Relaxed structures: TiN on amorphous HfSiO4

The learned potential PET-MAD made the oxide and the electrode by melting and quenching. DFT then relaxed the atoms toward forces of 0.1 eV/Å.

A periodic stack of oxide and electrode (Hf19N54O76Si19Ti53), relaxed in r2SCAN:
221
Lattice="10.5 0 0 0 10.5 0 0 0 26.9528" pbc="T T T"
Hf 8.309 5.408 0.055
O 1.227 9.211 0.222
O 9.961 2.107 0.255
O 6.877 4.082 0.469
O 4.189 7.753 0.56
Si 5.645 3.148 0.888
O 4.168 3.916 1.105
O 9.244 9.778 1.233
O 7.276 6.696 1.531
Hf 0.872 5.942 1.699
Hf 7.592 8.641 1.746
Si 1.485 9.265 1.822
Hf 9.726 1.14 1.89
O 9.399 5.174 1.934
O 2.995 5.843 1.951
Si 4.382 8.453 2.046
O 5.777 9.293 2.016
O 1.599 3.793 2.296
O 3.021 9.281 2.273
O 5.879 2.616 2.388
Si 3.139 4.263 2.38
O 0.643 7.988 2.427
O 0.968 0.195 2.459
O 7.927 1.105 2.682
Si 7.151 2.347 3.377
Hf 7.784 5.759 3.386
O 4.487 7.509 3.35
O 8.082 3.68 3.502
O 8.54 7.884 3.46
O 10.322 2.111 3.578
Hf 10.452 4.223 3.719
O 3.746 4.062 3.868
O 1.065 6.011 3.854
O 3.233 1.143 4.168
Hf 1.329 1.048 4.406
Hf 10.369 7.514 4.373
O 6.252 5.645 4.572
O 0.991 9.379 4.64
O 9.288 5.743 4.724
O 6.524 1.909 4.784
Hf 4.604 6.527 5.015
O 1.47 3.297 5.091
Hf 4.72 1.491 5.384
Si 2.935 3.972 5.369
O 3.1 5.491 5.859
O 3.846 2.992 6.292
Si 1.224 9.299 6.266
O 5.063 7.803 6.399
O 4.803 10.415 6.444
O 1.078 0.451 6.453
O 0.168 8.066 6.56
O 2.695 8.827 6.672
Si 4.272 9.036 7.082
Ti 0.785 1.262 8.33
Ti 0.051 7.124 8.563
O 4.405 9.104 8.664
N 9.637 0.565 8.825
N 1.025 2.988 9.018
N 9.659 5.533 8.951
N 6.394 1.951 9.261
N 1.83 0.15 9.446
Ti 5.617 3.661 9.377
N 1.724 7.172 9.48
Ti 8.174 1.219 9.87
N 3.742 4.095 10.004
N 9.614 8.085 9.955
Ti 2.846 8.984 10.119
Ti 10.273 3.986 10.197
Ti 0.084 9.894 10.182
Ti 3.051 5.973 10.316
Ti 8.457 6.322 10.33
Ti 5.592 8.752 10.27
Ti 2.424 2.708 10.369
N 4.364 7.212 10.537
Ti 5.363 1.168 10.801
N 8.91 2.815 10.773
N 6.496 4.76 10.783
N 6.924 10.324 10.878
N 6.965 7.555 10.995
Ti 0.615 7.317 11.313
N 4.255 9.829 11.285
Ti 8.335 8.909 11.37
N 9.444 0.164 11.646
N 1.136 3.415 11.711
N 9.489 5.422 11.719
Ti 4.844 3.672 11.813
N 1.609 9.013 11.768
N 3.618 1.859 11.876
Ti 5.727 6.456 11.935
N 2.169 6.047 11.997
Ti 7.711 4.006 12.071
N 6.33 2.333 12.217
Ti 10.12 1.853 12.322
Ti 2.738 0.089 12.537
Ti 7.569 0.832 12.639
Ti 0.689 5.095 12.865
Ti 5.128 9.31 13.025
Ti 0.061 9.378 13.153
Ti 2.346 2.827 13.253
N 7.098 5.634 13.335
Ti 8.909 6.688 13.303
Ti 2.535 7.54 13.256
N 8.554 8.684 13.315
N 1.071 1.008 13.357
N 0.404 7.19 13.358
N 4.6 7.498 13.405
Ti 5.025 1.653 13.662
N 8.807 2.035 13.682
N 4.247 3.655 13.691
N 6.456 0.028 13.859
N 3.798 10.426 14.267
N 1.244 4.239 14.492
Ti 10.374 0.808 15.052
Ti 6.903 6.073 15.159
Ti 8.454 8.722 15.289
N 8.893 6.635 15.399
Ti 0.429 7.247 15.367
N 2.481 7.438 15.396
Ti 4.506 7.626 15.438
N 0.075 9.242 15.412
Ti 7.769 2.154 15.516
Ti 5.162 3.76 15.476
Ti 9.465 4.552 15.598
Ti 2.746 5.281 15.634
N 6.468 8.177 15.595
Ti 2.237 9.586 15.558
Ti 5.715 10.203 15.618
N 5.624 1.79 15.67
N 7.338 4.14 15.685
N 4.871 5.734 15.753
Ti 3.56 1.408 15.923
N 9.809 2.55 15.939
N 1.624 1.014 15.97
Ti 1.271 2.996 15.975
N 3.262 3.376 16.106
Ti 8.975 6.689 17.494
Ti 2.422 7.468 17.475
Ti 6.478 8.256 17.508
N 8.501 8.716 17.493
N 0.407 7.114 17.639
Ti 0.029 9.107 17.604
Ti 8.081 0.152 17.687
Ti 5.669 1.744 17.672
N 7.699 2.15 17.71
Ti 7.317 4.098 17.666
N 9.321 4.659 17.705
Ti 9.722 2.585 17.829
Ti 0.823 5.08 17.831
Ti 4.818 5.851 17.772
N 4.466 7.8 17.787
N 2.066 9.443 17.754
Ti 4.072 9.787 17.847
N 6.115 10.227 17.836
N 5.325 3.781 17.855
N 2.825 5.464 17.881
Ti 1.694 0.979 18.003
Ti 3.271 3.409 18.006
N 6.879 6.266 18.03
N 3.677 1.371 18.07
N 1.224 3.042 18.089
N 10.058 0.577 18.41
O 8.796 6.921 19.683
O 0.012 8.942 19.854
O 4.97 5.765 20.007
O 7.744 4.113 20.121
Hf 7.005 5.948 20.1
O 1.744 1.063 20.307
Hf 10.392 0.38 20.572
O 3.417 3.178 20.559
Si 9.532 7.96 20.66
O 4.363 0.629 20.778
O 9.364 2.081 20.809
Si 3.119 1.628 20.941
Si 8.88 3.566 21.171
O 10.16 4.565 21.209
O 1.966 5.827 21.212
Hf 3.726 5.027 21.295
O 8.478 9.014 21.407
O 10.293 7.154 21.826
Si 0.526 5.725 21.946
O 7.192 6.838 21.861
O 5.915 9.113 22.191
Si 7.318 8.34 22.379
O 6.709 1.439 22.541
O 0.337 10.17 22.468
Hf 5.149 0.317 22.595
O 3.065 1.537 22.648
O 8.18 3.644 22.637
O 4.922 5.597 22.798
O 3.298 3.93 23.424
Si 7.229 2.647 23.485
O 0.725 5.452 23.516
Si 2.557 2.53 23.876
Si 0.72 9.703 23.945
O 0.977 2.606 24.028
O 5.883 3.397 23.989
Si 4.763 4.561 24.009
O 7.734 8.436 23.954
O 2.323 9.658 24.228
O 4.891 0.336 24.609
O 0.178 8.219 24.584
O 8.125 2.125 24.715
O 10.364 0.121 25.077
O 5.371 8.183 25.132
O 3.21 2.179 25.309
Hf 9.934 2.534 25.311
Hf 0.669 6.228 25.296
Si 6.945 7.908 25.288
O 4.591 5.051 25.506
O 2.563 7.115 25.478
O 7.318 6.375 25.599
Hf 3.59 8.914 25.609
O 9.654 4.517 25.714
Si 4.336 1.165 25.902
Hf 9.863 9.055 26.342
O 7.71 8.748 26.521
O 5.433 1.998 26.737
O 1.61 5.133 26.756
O 9.947 6.977 26.842
O 3.704 10.499 26.803
Hf 3.475 5.918 26.865

A periodic stack of oxide and electrode (Hf19N54O76Si19Ti53), relaxed in r2SCAN:
221
Lattice="10.5 0 0 0 10.5 0 0 0 25.7356" pbc="T T T"
O 7.364 5.358 0.005
Si 6.934 3.788 0.125
Si 3.752 4.225 0.064
Si 2.93 10.037 0.14
O 3.341 5.804 0.234
O 7.597 7.948 0.405
O 0.147 6.127 0.698
O 6.778 0.209 0.754
Si 10.425 10.457 0.817
Si 3.797 7.211 0.918
O 4.087 0.296 0.97
O 5.393 6.967 1.096
O 1.586 10.367 1.078
O 7.554 3.136 1.457
O 3.422 3.498 1.476
O 9.735 9.212 1.551
O 10.181 1.299 1.695
Si 5.481 0.378 1.788
Hf 7.828 9.09 2.015
O 0.599 3.453 2.347
O 3.143 7.625 2.329
Hf 0.375 5.405 2.517
Hf 9.061 2.838 2.703
O 5.713 9.508 2.708
O 5.377 1.606 2.805
Hf 1.426 1.445 2.99
Si 3.371 3.975 3.011
O 8.118 0.35 3.142
O 9.105 4.782 3.1
O 2.444 5.282 3.094
O 7.754 7.958 3.683
O 2.922 2.613 3.782
O 4.789 4.211 3.814
O 2.036 0.049 4.102
O 0.816 6.858 4.22
Hf 2.917 7.129 4.218
O 5.06 7.06 4.308
O 10.447 1.808 4.354
O 7.88 2.503 4.481
Si 7.743 0.856 4.598
Hf 5.039 2.286 4.689
Hf 5.551 8.953 4.684
O 6.22 0.508 5.072
Si 7.931 7.408 5.212
O 3.64 8.869 5.331
O 7.359 5.896 5.424
O 3.214 5.664 5.543
Hf 5.241 5.437 5.586
O 8.771 0.307 5.748
O 10.051 5.033 5.65
Si 0.136 6.505 5.688
O 9.408 7.576 5.848
Si 10.117 1.308 5.908
O 6.083 3.575 6.006
O 6.973 8.446 6.029
Hf 2.641 0.01 6.136
O 3.831 1.578 6.07
Hf 8.383 4.043 6.054
O 0.754 0.434 6.579
O 9.659 2.591 6.753
O 1.197 6.681 6.894
Ti 2.828 5.311 7.533
N 4.822 5.591 7.602
Ti 7.997 9.793 7.829
N 2.435 3.568 7.963
N 8.075 4.314 7.994
N 3.095 10.411 8.136
Ti 6.133 4.218 8.196
N 6.185 9.942 8.192
N 8.373 0.984 8.463
Ti 3.492 2.009 8.455
Ti 0.87 6.682 8.864
Ti 8.937 2.753 9.011
N 5.304 2.672 9.068
Ti 4.619 9.631 9.2
Ti 6.481 1.12 9.305
N 2.593 6.056 9.439
N 8.851 9.073 9.366
N 10.402 5.149 9.636
N 1.214 8.431 9.576
N 6.446 5.365 9.66
Ti 4.598 6.123 9.662
Ti 1.778 10.285 9.652
Ti 1.396 3.783 9.75
Ti 8.327 5.288 9.98
N 2.489 1.824 10.059
N 4.524 7.941 10.159
Ti 9.207 0.466 10.313
N 10.331 2.432 10.287
N 7.752 2.006 10.658
Ti 2.619 7.667 10.798
Ti 7.592 8.407 10.83
N 5.604 10.496 10.763
Ti 6.058 3.72 10.923
Ti 10.228 8.549 10.958
N 8.924 6.91 11.132
Ti 4.033 1.242 11.233
N 4.573 5.117 11.414
N 0.509 10.441 11.363
Ti 0.266 5.803 11.612
Ti 1.25 1.868 11.66
N 1.696 4.038 11.696
N 7.596 4.406 11.921
Ti 9.038 2.945 12.038
Ti 5.048 8.973 12.002
N 8.393 9.745 11.983
Ti 6.836 0.896 12.145
N 6.419 7.555 12.284
N 5.249 2.456 12.353
Ti 3.61 3.908 12.415
N 1.056 7.567 12.38
Ti 7.94 6.205 12.643
Ti 1.843 9.578 12.65
N 2.869 0.865 12.783
N 3.626 8.082 13.026
Ti 9.691 0.337 13.141
N 9.874 4.973 13.092
Ti 4.897 6.338 13.129
N 0.238 2.168 13.418
N 8.102 1.914 13.583
Ti 6.678 3.444 13.632
N 5.862 10.238 13.639
Ti 1.179 4.014 13.691
Ti 7.385 8.863 13.692
N 2.971 5.229 13.804
Ti 4.556 1.27 13.997
Ti 10.269 8.065 14.022
Ti 2.348 6.979 14.158
N 8.452 7.242 14.348
N 0.723 9.845 14.28
Ti 1.744 1.126 14.511
N 2.829 2.84 14.849
Ti 4.557 8.908 14.772
Ti 9.528 5.464 14.885
N 4.994 6.275 15.114
Ti 7.215 0.853 15.178
N 5.742 2.404 15.16
Ti 9.634 2.427 15.171
N 0.585 6.804 15.217
Ti 4.135 4.242 15.279
N 7.645 4.673 15.312
N 3.829 0.115 15.511
N 0.189 4.053 15.546
Ti 6.862 6.532 15.451
N 2.999 7.968 15.901
Ti 10.277 10.117 16.052
N 0.609 1.441 16.321
N 8.24 2.163 16.547
Ti 1.565 3.209 16.478
Ti 6.8 3.433 16.452
N 8.354 9.883 16.727
Ti 4.63 1.564 16.832
Ti 1.342 7.635 16.767
Ti 4.474 6.905 16.991
Ti 6.38 9.167 16.996
N 4.848 3.593 17.212
Ti 3.293 9.606 17.168
N 6.61 7.143 17.258
N 6.187 0.669 17.422
N 1.179 9.471 17.497
Ti 8.041 0.831 17.857
N 3.107 1.014 17.892
Ti 1.324 0.809 18.161
N 1.616 4.081 18.238
N 4.727 8.689 18.178
Ti 3.579 4.481 18.274
O 9.081 4.274 18.546
N 4.646 5.923 18.982
O 9.485 7.037 18.978
Ti 5.897 7.353 19.014
O 9.882 1.454 19.055
Si 8.704 5.592 19.335
Hf 0.257 3.547 19.575
O 7.186 5.81 19.783
O 1.628 1.873 19.977
O 7.797 0.679 20.153
O 3.852 3.6 20.161
O 6.297 2.798 20.385
Si 10.098 7.115 20.522
Si 9.325 1.185 20.589
Hf 5.604 4.696 20.657
O 9.745 5.463 20.717
O 1.143 7.386 20.794
Si 2.694 2.718 20.86
Si 6.559 1.371 21.045
O 5.333 0.36 21.237
O 9.333 2.723 21.182
O 1.582 3.889 21.354
O 9.121 8.058 21.39
O 10.023 0.191 21.61
O 4.66 5.909 22.032
O 6.609 7.745 21.975
O 2.112 9.775 22.084
O 3.204 1.947 22.18
O 7.035 4.606 22.225
O 7.319 1.621 22.521
Hf 2.089 7.751 22.495
Hf 3.933 0.099 22.639
Si 8.075 8.107 22.646
O 4.107 8.324 22.741
Si 5.302 7.18 22.78
Hf 8.382 3.498 22.859
Hf 0.605 0.085 23.293
Hf 1.342 3.817 23.361
O 7.912 9.537 23.387
O 0.502 2.055 23.454
O 1.545 5.995 23.454
O 8.613 7.019 23.705
O 9.947 4.561 23.79
O 0.643 8.357 23.759
O 5.328 0.301 24.065
O 5.772 6.959 24.309
O 2.567 0.128 24.422
Hf 7.159 0.577 24.36
Hf 10.353 6.516 24.507
O 2.832 3.641 24.638
O 7.564 2.801 24.684
O 9.953 0.103 25.032
O 5.326 3.855 25.606
Si 6.578 6.795 25.706
O 3.317 8.459 25.693

A periodic stack of oxide and electrode (Hf19N54O76Si19Ti53), relaxed in r2SCAN:
221
Lattice="10.5 0 0 0 10.5 0 0 0 26.3536" pbc="T T T"
O 8.539 3.606 0.115
Si 4.987 5.774 0.211
O 9.603 8.367 0.224
Si 2.365 7.066 0.428
Hf 6.476 3.31 0.503
O 10.123 0.674 0.604
O 6.928 1.244 0.584
O 6.22 6.713 0.588
O 4.558 0.026 0.928
O 2.349 8.579 1.044
O 6.748 9.2 0.999
O 4.704 4.631 1.347
Si 6.088 0.114 1.427
O 9.633 6.189 1.442
Hf 2.709 0.245 1.487
O 0.834 3.889 1.645
Si 6.295 7.827 1.749
O 2.489 6.196 1.833
Hf 2.747 3.948 2.136
Si 9.945 0.748 2.22
O 2.976 2.01 2.178
Hf 9.541 4.12 2.267
O 7.197 4.035 2.409
O 4.861 7.953 2.466
O 9.045 9.968 2.597
O 9.399 2.172 2.701
O 7.479 7.455 2.75
Hf 9.301 8.045 2.695
O 0.946 0.382 2.879
O 6.124 0.341 3.023
Hf 2.942 7.739 3.093
O 3.223 9.76 3.446
O 0.937 7.995 3.627
O 4.884 3.245 3.693
Si 6.185 4.23 3.682
O 5.764 5.784 3.938
O 2.217 4.259 4.038
O 9.841 4.986 4.064
Hf 5.296 10.065 4.603
Hf 1.873 0.279 4.748
O 9.22 8.2 4.7
O 3.542 6.996 4.819
Si 5.139 6.796 5.045
O 6.793 3.719 5.116
Si 0.248 8.079 5.142
O 5.793 8.261 5.149
O 1.293 2.036 5.226
O 3.761 0.805 5.268
Si 1.949 3.512 5.436
Hf 4.994 2.46 5.62
Si 10.136 5.293 5.624
O 0.443 6.697 5.939
O 0.985 9.315 5.944
O 6.189 0.678 5.963
O 3.342 3.4 6.257
O 0.754 4.271 6.332
O 8.791 5.256 6.49
O 5.361 6.089 6.502
Hf 6.914 4.806 6.938
O 6.011 2.91 7.303
Ti 6.864 0.704 8.05
Ti 3.936 6.306 8.136
N 2.317 0.252 8.283
Ti 1.237 9.326 8.456
N 7.989 9.888 8.644
Ti 0.635 4.522 8.691
N 4.797 4.863 8.787
N 2.194 5.724 8.81
N 7.301 4.755 8.892
N 5.425 0.036 9.025
N 10.261 2.766 9.193
Ti 5.816 3.273 9.188
N 4.881 7.533 9.248
Ti 1.238 1.439 9.384
Ti 6.326 8.768 9.415
N 7.354 2.027 9.527
Ti 3.637 10.074 9.718
N 0.071 10.299 9.702
Ti 8.604 3.752 9.943
N 10.085 5.398 10.018
N 2.268 8.565 10.008
Ti 9.008 1.091 10.13
Ti 3.378 4.465 10.102
Ti 6.228 5.899 10.165
Ti 8.965 8.96 10.288
Ti 1.227 6.704 10.439
N 7.516 7.513 10.398
N 4.579 2.819 10.677
Ti 5.905 1.228 10.993
Ti 3.956 7.459 11.232
N 4.214 0.267 11.443
Ti 0.427 3.937 11.385
N 4.467 5.535 11.446
Ti 1.062 9.571 11.366
N 7.786 10.259 11.39
Ti 2.908 1.845 11.548
N 7.27 4.769 11.524
Ti 8.763 6.337 11.503
N 10.273 7.932 11.486
N 9.284 2.494 11.6
Ti 5.47 3.909 12.142
Ti 6.691 8.628 12.232
N 2.35 6.979 12.257
N 6.603 2.212 12.781
Ti 8.317 3.685 12.804
N 1.889 0.402 12.902
Ti 0.098 1.65 12.873
N 1.558 3.141 12.904
Ti 2.79 4.817 12.876
N 4.812 8.29 12.938
N 9.79 5.165 12.952
Ti 0.604 6.732 13.035
Ti 7.874 0.662 13.096
N 7.542 7.179 13.187
Ti 3.784 10.186 13.245
N 9.697 0.065 13.78
N 4.145 3.638 13.816
Ti 3.326 7.436 14.003
Ti 2.746 2.076 14.189
N 7.059 9.691 14.164
N 9.378 2.746 14.318
Ti 0.304 4.158 14.339
Ti 8.646 6.3 14.492
Ti 5.663 2.503 14.555
N 1.894 5.644 14.59
N 10.229 7.561 14.587
Ti 1.08 10.172 14.647
Ti 6.176 7.86 14.703
N 2.692 9.024 14.806
N 4.577 0.839 14.895
Ti 8.987 9.041 14.858
N 4.674 6.626 15.254
N 1.308 1.477 15.489
Ti 4.058 4.886 15.551
Ti 9.679 1.326 15.675
Ti 7.99 3.689 15.677
Ti 6.453 0.062 15.805
N 7.307 1.81 15.762
N 5.833 4.067 15.864
Ti 0.712 6.495 15.913
N 7.805 7.444 15.864
N 9.664 5.073 15.961
Ti 3.764 9.997 16.093
N 10.147 9.82 16.202
N 5.366 8.924 16.56
Ti 4.708 7.071 17.281
Ti 1.398 1.649 17.443
Ti 7.163 8.382 17.446
N 2.654 0.043 17.501
N 1.507 3.545 17.53
N 3.893 5.249 17.52
Ti 8.448 6.003 17.5
Ti 10.048 3.853 17.647
N 1.53 7.23 17.553
N 7.63 10.331 17.575
Ti 7.927 1.835 17.697
Ti 5.934 4.432 17.699
N 9.91 1.609 17.812
N 7.925 3.945 17.752
N 6.384 6.425 17.852
Ti 9.57 9.904 17.965
Ti 2.018 5.243 18.156
N 8.915 7.878 18.258
Ti 2.195 8.955 18.363
O 5.425 2.644 18.627
N 10.298 5.423 18.674
Ti 0.023 7.332 18.939
O 3.85 7.982 19.082
N 0.616 9.217 19.204
Si 4.495 1.771 19.604
O 2.851 1.964 19.569
O 4.925 0.228 19.894
O 2.268 6.415 20.442
Si 3.716 7.258 20.49
O 4.955 6.285 20.895
O 4.685 2.268 21.239
O 7.978 2.735 21.163
Hf 2.203 2.167 21.475
O 2.084 4.122 21.624
O 0.331 1.823 21.662
Si 1.657 5.63 21.809
O 3.603 8.305 21.767
Hf 5.015 0.012 21.908
O 0.085 5.871 22.018
O 8.808 10.181 22.037
O 6.346 9.075 22.068
O 2.857 0.339 22.155
Hf 6.294 3.101 22.195
Hf 9.027 1.61 22.34
O 7.021 5.319 22.351
Si 5.499 5.885 22.383
O 6.676 1.14 22.659
O 4.756 4.474 22.749
O 8.439 7.674 22.815
Si 7.799 9.153 22.794
O 2.49 6.295 23.047
Hf 8.933 5.821 23.117
Si 3.484 7.555 23.272
O 5.001 6.971 23.481
O 8.93 3.739 23.624
O 2.505 2.351 23.881
O 4.621 0.117 24.019
Hf 2.513 0.003 24.097
O 2.891 8.573 24.32
O 0.5 10.162 24.298
O 7.678 9.684 24.375
Hf 4.296 3.532 24.513
O 8.705 1.487 24.614
Hf 6.269 1.131 24.697
O 9.228 6.122 25.043
Si 9.165 3.022 25.074
O 0.272 2.932 25.266
Si 1.805 2.564 25.405
O 5.65 4.807 25.434
Hf 9.465 10.092 25.44
O 4.99 2.292 25.881
O 2.175 1.039 25.965
O 2.728 3.707 26.042
O 3.71 6.59 25.991
O 1.054 6.683 25.957
Si 9.959 6.789 26.304

A periodic stack of oxide and electrode (Hf19N54O76Si19Ti53), relaxed in r2SCAN:
221
Lattice="10.5 0 0 0 10.5 0 0 0 27.1292" pbc="T T T"
O 9.284 3.936 0.051
Hf 1.692 9.414 0.088
O 3.792 10.116 0.178
O 1.734 3.299 0.373
Si 8.847 9.196 0.463
O 8.535 0.286 0.728
Hf 7.498 4.458 0.679
O 5.574 8.038 0.8
O 1.165 0.514 1
O 4.207 2.027 1.034
Hf 0.146 4.684 1.183
O 2.691 8.123 1.476
O 7.161 2.488 1.701
Hf 2.083 1.999 1.841
O 8.556 8.315 1.768
Si 7.604 0.912 1.882
O 5.703 4.742 2.017
O 8.795 5.383 2.027
Hf 4.726 9.302 2.03
O 6.192 0.174 2.196
O 0.34 3.075 2.531
O 0.638 6.585 2.532
O 3.254 0.123 2.689
Hf 5.215 2.819 2.703
Si 1.985 7.483 2.801
O 3.248 3.348 3.003
O 8.566 0.753 3.249
Hf 9.072 7.001 3.205
O 3.172 6.709 3.631
O 1.474 8.867 3.61
Hf 5.263 5.99 3.664
O 5.159 8.302 3.756
O 7.138 6.707 3.888
Si 2.303 10.245 3.944
O 1.478 1.174 4.008
O 4.735 1.769 4.345
Hf 10.134 2.376 4.321
O 5.915 4.11 4.424
O 8.707 8.764 4.472
O 8.365 3.132 4.629
Si 8.462 10.361 4.647
O 9.609 5.991 4.932
Hf 2.947 2.856 4.999
O 3.221 9.956 5.232
O 0.935 3.469 5.324
O 6.967 10.265 5.273
Hf 6.767 8.12 5.429
Si 7.042 3.533 5.486
O 9.498 0.728 5.56
O 3.299 4.67 5.594
O 5.187 6.551 5.673
Hf 3.539 7.943 5.657
O 1.695 7.283 5.919
Hf 5.117 0.655 6.155
Hf 1.422 5.39 6.237
Si 8.815 5.82 6.338
O 6.414 2.315 6.352
O 7.576 4.761 6.418
O 3.333 1.722 6.528
O 5.271 8.993 6.516
O 8.117 7.242 6.809
O 10.05 5.308 7.288
Ti 4.319 5.459 7.376
Ti 9.454 0.915 7.699
N 0.814 1.168 8.018
N 2.397 5.293 8.03
Ti 2.922 0.765 8.187
N 2.777 9.297 8.205
N 5.032 0.629 8.273
N 4.886 3.848 8.322
N 9.447 9.666 8.323
Ti 6.137 2.292 8.54
N 8.139 2.107 8.562
Ti 2.653 7.341 8.564
Ti 4.713 9.029 8.558
N 4.817 6.701 8.812
Ti 9.151 7.766 8.79
Ti 0.852 9.644 8.909
Ti 0.552 5.586 9.067
N 0.716 7.588 9.167
Ti 8.475 3.847 9.449
Ti 3.035 3.925 9.45
Ti 0.915 2.055 9.745
Ti 5.761 4.883 9.787
N 2.836 1.741 9.89
N 9.189 5.772 9.855
N 1.085 3.999 10.055
N 7.852 8.36 10.068
N 4.88 9.115 10.478
Ti 4.588 0.752 10.552
N 0.389 0.428 10.722
Ti 9.282 9.725 10.716
N 4.004 4.851 10.847
Ti 4.761 7.065 10.767
N 8.928 3.025 11.112
Ti 1.063 7.92 11.216
Ti 7.142 1.754 11.26
Ti 8.201 6.841 11.3
Ti 6.718 9.33 11.439
N 6.37 5.841 11.516
Ti 10.341 4.526 11.555
Ti 2.134 0.614 11.89
N 9.804 8.255 12.013
N 8.341 0.264 12.131
Ti 10.021 1.69 12.248
Ti 7.503 4.215 12.213
N 1.034 6.188 12.199
Ti 4.629 3.51 12.286
Ti 2.896 5.725 12.265
Ti 4.064 9.103 12.328
N 5.537 0.108 12.37
N 2.109 9.171 12.351
N 3.582 1.909 12.471
N 8.917 5.427 12.763
N 4.146 7.171 12.919
N 6.362 2.672 13.027
N 7.219 8.087 12.96
N 0.327 3.385 13.077
Ti 6.024 6.597 13.309
Ti 10.13 6.754 13.421
N 3.337 4.39 13.521
Ti 8.681 9.224 13.464
Ti 2.107 2.821 13.562
N 1.165 0.893 13.795
Ti 5.082 1.172 13.813
Ti 7.888 1.435 13.799
Ti 1.231 9.444 14.064
Ti 9.477 3.941 14.356
N 10.123 8.441 14.697
Ti 6.516 3.786 14.836
N 5.279 5.591 14.9
Ti 3.589 7.04 14.946
N 8.168 10.384 15.008
N 10.21 5.654 15.199
N 8.085 2.683 15.327
N 2.342 8.552 15.31
N 5.229 0.094 15.525
N 2.362 2.901 15.557
Ti 3.757 4.216 15.571
Ti 1.192 1.479 15.803
N 2.387 5.788 15.839
N 5.228 2.674 15.939
Ti 0.811 7.33 15.975
Ti 7.036 1.067 16.181
N 7.215 7.515 16.196
N 10.382 2.721 16.396
Ti 8.516 8.892 16.361
Ti 0.809 4.483 16.477
Ti 5.848 6.13 16.593
Ti 8.713 6.05 16.557
Ti 5.717 9.077 16.628
N 4.348 7.56 16.791
N 2.333 0.405 16.943
N 7.211 4.687 16.893
Ti 4.081 1.079 17.038
Ti 8.628 3.282 17.189
Ti 2.943 9.002 17.183
N 9.72 7.622 17.309
N 7.306 9.942 17.48
Ti 5.787 3.397 17.628
N 4.497 4.853 17.599
Ti 3.116 6.176 17.613
N 9.82 4.939 17.8
N 7.384 2.031 18.006
N 1.854 7.677 18.034
N 4.699 10.008 18.072
Ti 0.266 6.527 18.442
Ti 6.346 0.354 18.822
N 4.728 2.096 18.789
O 2.818 4.345 20.303
O 0.338 5.58 20.338
O 6.923 9.786 20.328
Hf 4.305 2.919 20.497
O 8.447 7.017 20.61
O 8.516 4.32 20.706
O 5.887 4.01 20.943
Si 9.299 5.703 20.995
Si 1.693 5.058 21.192
Si 7.329 3.672 21.582
O 4.902 1.331 21.698
O 7.467 2.057 21.693
Hf 7.406 8.474 21.667
O 2.192 6.413 21.924
O 1.219 3.982 22.301
Si 6.322 1.197 22.462
O 9.692 5.757 22.54
O 5.824 7.645 22.608
O 2.159 8.934 22.724
O 6.997 10.247 22.92
O 7.459 4.205 23.123
Si 2.089 7.398 23.201
O 8.808 8.197 23.172
O 1.889 1.668 23.262
O 3.679 3.584 23.321
Si 2.056 3.248 23.468
Si 9.592 6.883 23.68
Hf 2.729 10.47 23.804
Si 5.119 7.101 23.948
O 6.098 1.727 24.02
O 3.501 7.085 24.047
O 0.687 7.141 24.059
O 5.741 5.606 24.281
O 4.574 9.947 24.257
Si 7.315 5.024 24.503
O 8.535 6.079 24.721
Hf 4.893 3.363 24.861
O 1.544 3.831 24.893
Hf 6.329 10.178 24.877
O 5.792 7.943 25.25
O 1.829 9.892 25.363
O 3.795 1.784 25.571
O 6.872 3.966 25.701
O 3.776 4.454 26.119
Si 2.171 4.361 26.298
O 7.659 8.857 26.442
O 5.99 0.773 26.514
Si 6.532 7.655 26.718
Si 4.431 1.035 26.866
O 1.326 5.599 26.933
O 7.135 6.225 26.975
O 10.292 8.845 27.038
